Relaxed structures from a DFT study of a free-standing (001) film of 6 cation layers cut from polar orthorhombic (Pca21) Hf0.5Zr0.5O2; polar axis c, Hf and Zr in alternate planes, with 1 × (O replaced by N on the positive face and H⁺ added on the negative face) per 26 Å² cell

They can include metastable forms, forms that only their symmetry keeps from distorting, and reference structures, such as a clean host or a free molecule. Many lattices were held, and may come from another functional. Learned potentials proposed many of the starting structures, and made any amorphous part.

A film (1 H, 6 Hf, 1 N, 23 O and 6 Zr atoms), relaxed in r2SCAN+rVV10:
37
Lattice="5.0381 0 0 -0.0016 5.2489 0 0 0 29.6" pbc="T T F"
O 2.505 1.447 6.994
O 0.113 4.183 7.323
Zr 3.782 2.716 7.917
Hf 1.394 0.203 8.179
O 0.207 1.769 9.082
N 2.741 4.073 9.053
O 2.765 1.499 9.469
O 0.464 4.616 10.069
Zr 1.493 2.847 10.435
Hf 3.717 0.103 10.555
O 2.308 1.334 11.84
O 2.788 3.969 11.768
O 4.695 0.709 12.368
O 0.39 3.277 12.381
Hf 1.346 5.049 13.022
Zr 3.707 2.426 13.077
O 2.293 1.193 14.335
O 2.701 3.857 14.315
O 0.325 4.546 14.883
O 4.628 1.919 14.967
Hf 3.65 0.143 15.588
Zr 1.341 2.77 15.564
O 2.3 1.363 16.848
O 2.705 4.005 16.867
O 4.653 0.654 17.456
O 0.377 3.291 17.453
Zr 3.703 2.445 18.088
Hf 1.286 5.035 18.152
O 2.326 1.229 19.299
O 2.734 3.852 19.392
O 4.718 1.9 20.05
O 0.34 4.553 20.052
Hf 3.564 0.196 20.58
Zr 1.49 2.688 20.66
O 2.439 1.418 21.802
O 2.675 4.1 21.95
H 2.274 4.683 22.606

A film (1 H, 6 Hf, 1 N, 23 O and 6 Zr atoms), relaxed in r2SCAN+rVV10:
37
Lattice="5.0381 0 0 -0.0016 5.2489 0 0 0 29.5" pbc="T T F"
O 2.499 1.472 6.983
O 0.104 4.212 7.311
Zr 3.774 2.742 7.904
Hf 1.387 0.228 8.165
N 2.731 4.095 9.039
O 0.207 1.799 9.059
O 2.765 1.523 9.461
O 0.458 4.647 10.057
Zr 1.482 2.868 10.417
Hf 3.704 0.119 10.544
O 2.289 1.351 11.83
O 2.771 3.985 11.751
O 4.673 0.72 12.362
O 0.37 3.293 12.356
Hf 1.331 5.063 13.003
Zr 3.694 2.442 13.063
O 2.268 1.205 14.333
O 2.677 3.869 14.286
O 4.608 1.932 14.949
O 0.305 4.553 14.866
Hf 3.633 0.149 15.564
Zr 1.325 2.784 15.552
O 2.673 4.013 16.816
O 2.271 1.37 16.867
O 4.619 0.655 17.427
O 0.342 3.301 17.442
Zr 3.709 2.417 18.126
Hf 1.288 5.074 18.079
O 2.655 3.881 19.278
O 2.235 1.212 19.38
O 0.247 4.531 19.996
O 4.626 1.909 20.063
Hf 3.495 0.087 20.607
Zr 1.429 2.836 20.594
O 2.547 4.049 21.779
O 2.44 1.464 21.933
H 2.874 2.098 22.517
